Relaxed structures: amorphous W73B27

A learned potential made each cell by melting and quenching, and DFT then relaxed it at 0 K.

A cell of the glass, with its volume free (B26W71), relaxed in r2SCAN:
97
Lattice="10.9338 0 0 0 10.9338 0 0 0 10.9338" pbc="T T T"
W 6.711 0.882 0.537
W 4.212 2.132 0.467
W 6.254 8.964 0.46
B 8.979 1.177 0.79
W 1.562 5.109 0.916
B 3.973 4.568 1.01
W 8.088 4.894 1.127
W 5.484 6.364 1.098
W 10.621 7.283 1.052
W 4.235 10.408 1.07
W 10.342 2.92 1.151
W 0.952 9.731 1.375
W 8.883 9.989 1.432
W 2.934 7.405 1.477
B 2.769 3.416 1.736
B 10.464 5.066 1.725
W 2.027 1.187 1.918
W 5.847 3.58 2.127
B 2.929 9.493 2.435
B 5.185 1.277 2.469
W 8.022 1.977 2.641
W 8.011 7.928 2.752
W 10.518 0.715 2.866
W 6.451 10.376 2.907
W 4.961 8.146 3.06
W 0.977 3.487 3.215
W 3.634 5.37 3.193
W 6.726 5.846 3.412
W 0.771 6.234 3.439
W 10.521 8.753 3.441
W 9.249 4.761 3.491
B 1.414 10.37 3.498
W 3.703 2.625 3.792
W 2.202 8.313 4.017
W 3.862 10.733 3.978
B 5.427 4.152 4.193
B 9.739 6.763 4.435
B 1.95 4.773 4.62
W 8.444 10.722 4.63
W 6.114 1.762 4.667
W 1.74 1.165 4.821
B 8.997 8.34 4.971
W 10 2.265 5.135
W 7.487 3.915 5.196
B 4.148 8.222 5.194
W 6.7 8.584 5.246
B 5.646 10.561 5.286
W 5.528 6.321 5.614
W 10.875 10.336 5.583
W 10.798 4.875 5.703
W 2.789 6.346 5.825
B 7.98 1.811 6.064
W 0.148 7.567 6.144
W 2.056 3.305 6.203
W 4.631 3.922 6.187
W 8.349 6.503 6.293
W 2.361 9.635 6.317
W 4.161 1.096 6.462
W 6.839 0.006 7.037
W 8.917 9.208 7.033
B 6.796 4.896 7.059
B 0.007 2.884 7.165
W 4.673 9.007 7.224
W 8.932 3.731 7.503
W 9.438 1.008 7.658
W 6.454 2.639 7.707
B 3.091 4.92 7.676
B 9.917 5.673 7.703
W 1.374 1.248 7.758
B 3.282 10.884 8.04
W 2.167 7.24 8.12
W 5.073 5.874 8.199
W 0.975 4.594 8.393
W 6.91 8.243 8.411
W 0.36 9.737 8.362
B 2.774 9.355 8.586
W 3.791 2.892 8.728
W 10.122 7.418 8.919
B 10.589 2.681 9.023
W 7.744 5.518 9.031
B 7.154 1.005 9.108
W 5.166 10.896 9.277
W 8.401 10.137 9.589
B 5.854 2.097 9.766
W 4.316 8.136 9.83
W 3.252 5.512 9.99
B 0.944 6.307 9.964
B 6.199 6.86 10.004
W 2.476 0.194 10.089
W 8.334 2.639 10.057
W 10.067 4.88 10.233
W 1.627 8.401 10.3
W 10.738 0.615 10.423
W 5.796 4.227 10.408
W 1.6 2.79 10.482
B 10.232 9.17 10.609
W 8.304 7.523 10.872

A cell of the glass, with its volume free (B28W75), relaxed in r2SCAN:
103
Lattice="11.1709 0 0 0 11.1709 0 0 0 11.1709" pbc="T T T"
W 6.041 4.211 0.198
B 3.2 7.534 0.188
W 1.277 8.765 0.234
W 5.445 8.182 0.293
W 8.827 4.111 0.715
W 3.39 10.348 0.653
W 10.645 1.669 0.802
W 2.49 1.665 0.939
W 1.496 6.273 1.245
B 8.876 6.329 1.164
W 8.182 8.534 1.166
B 4.444 2.978 1.35
B 10.499 5.461 1.421
W 6.259 10.542 1.376
B 10.442 9.022 1.545
W 4.264 6.019 1.668
W 0.834 3.654 1.827
W 6.619 2.183 2.028
W 0.801 10.762 1.972
B 8.828 2.253 2.127
B 3.053 3.969 2.078
W 6.948 6.006 2.117
W 8.819 0.053 2.193
B 0.714 8.41 2.529
W 2.957 8.353 2.552
B 4.469 9.962 2.656
W 4.227 0.955 2.786
W 10.041 7.099 2.996
B 0.246 5.378 3.054
W 5.771 8.232 3.131
B 7.703 9.546 3.125
W 9.406 4.169 3.228
W 10.724 1.57 3.474
W 4.79 3.697 3.488
W 2.263 2.536 3.777
W 2.448 5.652 3.768
W 10.272 9.628 3.777
B 8.114 5.858 4.027
W 6.303 10.909 4.122
B 5.966 1.953 4.159
W 8.199 2.034 4.496
B 0.427 6.291 4.501
B 3.843 7.452 4.528
W 1.67 11.122 4.493
W 5.859 5.791 4.626
W 8.009 7.983 4.717
W 0.395 3.953 4.908
B 7.827 4.394 4.877
W 1.316 8.369 4.885
W 3.856 9.724 4.942
W 4.258 1.317 5.495
W 8.741 10.775 5.532
W 9.689 5.845 5.593
W 3.462 4.37 5.713
B 0.039 10.189 5.818
W 6.151 3.327 6.001
W 5.686 8.103 5.97
W 10.738 1.374 6.128
W 2.065 2.243 6.537
W 10.017 8.334 6.517
W 1.032 6.24 6.656
W 8.967 3.614 6.752
W 6.176 10.647 6.755
W 3.232 7.542 6.996
B 7.713 8.827 6.952
W 2.046 10.602 7.169
B 5.617 1.567 7.297
B 4.138 2.696 7.287
W 5.219 5.68 7.346
B 4.195 9.576 7.296
W 7.744 6.515 7.445
W 0.313 3.986 7.75
B 7.015 4.311 7.723
W 7.798 1.488 7.809
B 8.188 10.39 7.784
W 10.459 10.67 7.942
B 0.853 1.147 8.065
W 2.962 4.536 8.25
W 10.116 6.179 8.569
W 4.454 0.242 8.677
W 5.797 8.449 8.663
W 0.571 8.547 8.671
W 5.489 3.121 8.982
W 2.62 2.084 9.144
W 8.792 8.549 9.132
B 6.498 5.16 9.158
B 8.888 0.207 9.269
W 10.323 1.977 9.291
W 8.493 4.051 9.332
W 3.249 8.896 9.421
W 1.709 6.454 9.613
W 4.559 6.172 9.889
W 7.057 10.463 9.909
W 1.24 0.063 10.091
W 7.551 6.584 10.453
B 5.017 10.168 10.456
W 0.017 4.485 10.551
B 1.064 2.55 10.702
W 8.026 1.605 10.908
W 10.016 10.32 10.88
W 5.114 1.383 11.027
W 3.134 4.075 10.979
W 10.393 7.274 11.068

A cell of the glass, with its volume free (B26W71), relaxed in r2SCAN:
97
Lattice="10.9537 0 0 0 10.9537 0 0 0 10.9537" pbc="T T T"
W 2.009 8.767 0.346
B 10.795 1.905 0.461
W 4.815 3.829 0.468
W 10.733 4.195 0.553
W 6.368 6.785 0.665
W 2.31 2.112 1.042
W 7.82 4.562 1.083
B 8.246 0.173 1.189
B 6.004 9.163 1.191
W 3.972 10.647 1.182
B 5.117 1.752 1.264
W 8.539 8.849 1.267
W 2.241 4.916 1.386
B 1.884 10.745 1.541
B 2.237 7.07 1.66
W 10.749 10.951 1.829
W 8.947 2.156 1.91
W 10.944 6.994 1.906
W 4.195 8 2.059
B 8.269 6.614 2.164
W 6.447 0.125 2.398
W 4.98 5.487 2.489
W 0.386 2.79 2.697
W 6.478 3.085 2.781
B 10.406 8.99 2.813
B 0.658 5.032 2.97
W 1.788 8.97 3.036
W 9.416 4.901 3.174
W 6.704 8.104 3.156
W 4.381 1.693 3.374
W 8.697 10.467 3.512
W 2.888 3.779 3.627
W 2.017 0.712 3.658
W 2.322 6.422 3.873
W 4.408 9.889 3.928
B 10.301 1.176 3.975
W 9.124 7.702 4.131
B -0.001 6.22 4.227
W 6.97 5.334 4.427
B 4.411 5.261 4.601
W 0.095 10.129 4.809
W 9.084 2.955 4.891
W 4.818 7.393 4.863
W 0.744 3.868 5.128
W 6.781 1.821 5.228
B 2.688 2.158 5.284
W 6.826 9.836 5.338
W 4.762 3.425 5.685
B 0.916 5.881 5.68
B 2.041 0.418 5.842
W 8.996 0.478 5.969
W 4.41 0.611 5.964
W 0.426 7.859 5.967
W 2.668 9.182 6.046
W 9.531 5.595 6.065
B 4.88 9.179 6.145
B 9.283 9.028 6.173
W 3.014 5.573 6.348
B 5.43 5.648 6.304
W 7.256 7.365 6.378
W 0.335 1.711 6.457
W 7.226 4.267 6.873
B 6.841 0.444 7.012
B 9.964 3.551 7.021
W 2.758 2.795 7.472
W 0.815 5.015 7.744
W 4.525 7.415 7.742
W 10.854 10.27 7.779
W 2.461 0.279 8.028
B 8.106 6.049 7.963
W 8.204 9.867 8.034
W 5.798 2.087 8.137
W 9.851 7.521 8.079
W 5.092 10.13 8.116
W 8.463 2.013 8.18
W 4.648 4.697 8.372
B 2.671 6.11 8.582
W 2.098 8.488 8.609
W 0.138 2.387 9.044
W 9.515 4.669 8.985
W 7.186 7.807 9.168
B 5.545 6.402 9.525
B 2.208 1.93 9.562
W 6.991 4.546 9.571
W 2.398 4.056 9.821
B 3.356 10.2 9.838
W 4.219 1.431 10.079
W 0.831 6.415 10.061
W 1.196 0.097 10.318
W 9.369 0.393 10.277
W 4.8 8.617 10.3
W 10.445 8.831 10.283
W 6.775 10.415 10.405
B 9.166 2.78 10.469
W 3.573 6.432 10.617
W 9.057 6.601 10.811
W 7 1.997 10.951

A cell of the glass, with its volume free (B28W75), relaxed in r2SCAN:
103
Lattice="11.1589 0 0 0 11.1589 0 0 0 11.1589" pbc="T T T"
W 6.114 2.246 0.147
W 2.668 5.345 0.105
W 7.557 10.701 0.098
W 9.445 6.679 0.157
W 7.956 4.351 0.405
W 10.229 0.46 0.486
W 10.274 3.066 0.583
B 3.576 9.726 0.678
W 6.675 7.37 0.755
B 8.222 1.856 0.882
W 1.656 2.579 0.921
W 1.971 8.039 1.019
W 0.292 5.488 1.114
W 4.039 0.868 1.333
W 4.072 3.573 1.542
W 1.683 10.887 1.51
W 4.137 6.574 1.843
B 10.954 7.729 1.763
W 8.715 8.686 1.938
B 8.271 6.112 1.959
W 6.137 10.422 2.343
W 6.168 4.991 2.357
B 0.201 3.608 2.495
W 8.54 0.453 2.684
W 6.654 2.375 2.746
W 9.044 4.036 2.849
B 5.65 8.015 2.774
W 3.834 9.291 2.893
W 10.877 9.744 2.927
W 1.998 5.119 3.065
W 10.955 1.387 3.238
W 2.14 2.469 3.442
W 10.224 6.613 3.491
W 1.71 7.648 3.607
W 7.298 6.828 3.785
B 7.758 9.68 3.835
W 4.363 1.152 4.001
W 4.287 3.902 4.104
W 2.077 10.735 4.185
W 4.345 6.659 4.531
W 11.068 3.875 4.673
W 6.683 0.293 4.931
B 5.886 2.43 4.92
W 5.838 8.843 4.949
W 8.482 2.457 5.002
B 3.319 8.693 5.128
B 0.249 0.141 5.18
W 6.49 4.535 5.24
W 8.942 8.18 5.21
B 4.152 10.298 5.209
W 9.296 10.899 5.204
B 10.532 1.673 5.531
W 8.97 5.25 5.489
W 0.268 9.002 5.569
W 1.645 1.755 5.93
W 2.111 4.595 5.878
B 3.527 0.574 6.034
B 4.299 5.16 6.235
B 6.533 2.453 6.512
W 4.183 2.754 6.597
W 2.216 7.156 6.584
W 10.974 6.278 6.686
W 6.999 6.753 6.796
W 2.487 9.962 6.921
W 7.466 9.439 7.065
B 9.698 9.576 7.059
W 8.077 0.929 7.322
W 10.746 3.205 7.253
W 4.603 7.973 7.26
W 5.238 10.823 7.314
W 11.023 0.369 7.495
W 8.108 3.715 7.623
B 9.004 5.738 7.671
B 2.098 3.307 7.895
W 5.683 4.486 7.98
B 1.11 4.904 8.032
W 0.4 8.955 8.27
W 2.989 0.962 8.365
W 3.347 5.47 8.497
B 2.643 8.237 8.549
W 5.906 1.891 8.725
W 9.356 7.68 8.675
B 3.979 9.583 8.698
B 5.44 6.617 8.835
B 6.914 10.898 8.94
W 9.102 10.311 9.198
W 6.526 8.599 9.33
W 10.242 4.781 9.427
W 7.545 5.946 9.408
W 0.689 2.017 9.547
W 1.076 6.705 9.553
W 8.761 2.066 9.704
B 6.997 3.658 9.685
B 0.021 10.901 9.672
W 3.585 3.036 9.852
W 2.174 9.985 10.045
W 4.043 7.826 10.287
W 4.992 10.889 10.289
B 0.901 4.102 10.55
B 2.55 1.032 10.647
W 5.315 5.193 10.694
B 8.395 8.603 10.703
W 10.848 9.027 11.051

A cell of the glass, with its volume free (B26W71), relaxed in r2SCAN:
97
Lattice="10.947 0 0 0 10.947 0 0 0 10.947" pbc="T T T"
B 8.772 3.813 0.042
B 2.076 4.296 0.075
W 8.267 9.019 0.133
W 6.531 6.592 0.436
B 3.805 1.697 0.521
W 10.629 8.112 0.832
W 6.126 1.87 0.918
B 3.493 3.516 0.865
W 1.675 2.264 1.136
W 1.872 9.262 1.149
B 6.124 10.501 1.253
W 10.736 0.001 1.35
W 3.781 7.425 1.411
B 1.536 6.945 1.527
W 3.96 10.733 1.526
W 5.36 4.453 1.722
W 0.117 5.224 1.747
W 9.704 2.579 1.755
W 8.099 0.231 2.014
B 9.239 9.345 2.115
W 8.002 4.62 2.156
W 2.672 5.017 2.308
W 8.712 7.204 2.442
W 6.148 8.51 2.447
B 6.319 6.204 2.659
W 3.918 2.401 2.875
W 1.693 0.407 3.369
W 7.069 2.423 3.428
W 5.866 0.061 3.549
W 0.659 2.915 3.485
W 1.313 7.336 3.63
W 3.393 9.123 3.6
B 3.81 0.445 3.833
W 10.711 9.537 3.758
B 9.175 3.374 3.925
W 4.31 6.673 3.966
B 1.185 5.025 4.091
W 9.911 5.466 4.192
W 8.16 9.477 4.297
W 9.509 1.213 4.425
W 5.532 4.467 4.38
W 7.278 6.608 4.58
B 9.317 7.608 4.789
B 2.98 1.546 4.996
W 2.855 3.73 5.036
W 5.688 8.757 5.178
B 1.568 9.612 5.238
W 5.163 1.88 5.597
W 0.906 1.085 5.792
W 7.745 3.553 5.853
W 3.707 10.52 5.897
W 10.659 3.627 5.956
B 3.874 5.637 5.956
W 7.411 0.496 6.119
W 3.006 7.924 6.109
W 1.35 5.811 6.173
W 0.04 8.027 6.181
W 8.923 5.982 6.609
B 9.369 1.885 6.666
W 7.952 8.495 6.702
W 5.833 6.446 6.802
W 9.844 10.482 6.793
B 2.958 4.629 6.964
W 4.98 3.944 7.288
B 5.218 0.334 7.504
W 3.064 1.63 7.615
W 1.408 9.974 7.676
B 7.076 4.762 7.817
W 5.314 8.978 7.831
B 8.828 1.127 8.163
W 3.392 6.41 8.182
B 1.409 7.679 8.187
B 3.568 10.468 8.218
W 0.166 1.857 8.318
W 6.558 2.085 8.3
W 10.81 5.702 8.324
W 8.974 3.657 8.43
W 1.977 3.905 8.643
W 7.563 10.249 8.705
W 7.584 6.771 8.845
W 10.066 8.137 8.821
B 5.281 7.056 9.243
W 10.341 10.601 9.562
W 3.27 8.704 9.69
W 4.904 0.383 9.789
W 4.269 2.991 9.79
B 1.026 8.92 9.844
W 2.121 0.349 10.088
W 6.776 4.175 10.074
W 1.368 6.497 10.34
W 8.682 1.627 10.398
W 10.901 3.75 10.379
W 4.05 5.484 10.535
W 5.737 8.921 10.609
B 0.07 1.536 10.674
W 9.225 5.975 10.73
B 7.064 0.056 10.808

A cell of the glass, with its volume free (B28W75), relaxed in r2SCAN:
103
Lattice="11.1717 0 0 0 11.1717 0 0 0 11.1717" pbc="T T T"
B 2.273 8.835 0.006
W 7.902 3.323 0.319
W 3.633 2.969 0.381
B 2.254 10.635 0.416
W 0.804 1.339 0.496
W 4.045 7.258 0.486
B 5.802 2.149 0.897
B 3.285 5.23 0.931
W 8.898 8.516 0.95
W 0.265 9.49 0.986
B 7.881 10.461 1.029
W 5.692 4.586 1.07
W 9.663 5.799 1.109
W 1.258 6.964 1.12
W 1.236 4.035 1.291
W 9.753 0.349 1.716
W 6.032 9.411 1.677
W 4.157 0.445 1.779
W 2.912 9.111 2.088
B 2.618 2.237 2.243
W 9.637 3.106 2.216
B 4.558 5.9 2.206
W 6.953 7.022 2.5
W 7.179 1.181 2.564
B 7.196 3.63 2.565
W 1.465 0.088 2.738
W 4.997 2.638 3.048
W 10.246 7.807 3.15
W 3.007 4.523 3.164
B 0.916 9.037 3.227
W 8.286 9.786 3.211
W 0.204 5.344 3.314
B 10.674 10.089 3.266
W 0.733 2.607 3.477
W 4.207 7.426 3.535
B 5.821 10.745 3.465
W 8.568 5.279 3.629
W 5.662 5.035 4.088
B 8.333 7.666 4.208
W 9.954 0.884 4.359
W 2.967 1.534 4.408
W 1.769 7.492 4.598
W 3.537 9.911 4.625
W 7.35 2.946 4.727
W 6.279 8.915 4.696
W 10.116 3.586 5.127
B 3.517 5.69 5.12
W 0.947 10.438 5.249
W 7.708 0.143 5.348
W 5.24 0.716 5.326
W 10.243 6.486 5.594
W 1.474 4.802 5.688
W 7.229 6.538 5.708
W 4.151 3.469 5.792
W 9.027 9.047 5.83
W 4.633 7.458 6.133
W 1.025 2.097 6.247
B 6.231 4.515 6.291
B 8.626 1.944 6.493
B 4.676 9.837 6.642
B 1.231 6.906 6.714
W 8.608 4.363 7.03
W 3.099 0.536 7.081
B 10.164 2.492 7.118
W 10.131 0.143 7.228
W 6.388 2.405 7.202
W 2.606 8.909 7.184
W 11.157 8.653 7.322
W 6.738 8.947 7.383
B 1.125 10.755 7.415
W 3.176 5.808 7.54
B 4.991 4.245 7.741
B 1.176 3.956 7.92
W 8.758 7.243 7.878
W 7.668 0.16 8.012
W 6.366 5.939 8.134
W 11.17 5.786 8.206
B 10.425 3.746 8.335
B 9.061 9.481 8.335
W 3.178 3.057 8.402
W 5.16 11.171 8.636
W 0.534 1.686 8.782
W 4.778 8.072 8.879
W 8.845 2.266 8.979
W 1.823 7.602 9.446
W 1.051 10.218 9.511
W 8.8 5.247 9.625
W 5.773 2.838 9.682
W 4.557 5.292 9.9
W 2.989 0.933 9.969
W 10.189 8.001 9.97
W 7.335 9.316 10.004
W 2.006 5.061 10.073
B 6.729 4.812 10.245
W 9.749 10.871 10.167
B 1.706 2.894 10.303
W 10.696 3.674 10.563
B 11.152 6.004 10.574
W 7.222 0.785 10.834
B 4.993 1.047 10.87
W 6.945 6.918 10.884
W 4.412 9.872 10.863
B 9.666 1.815 11.155
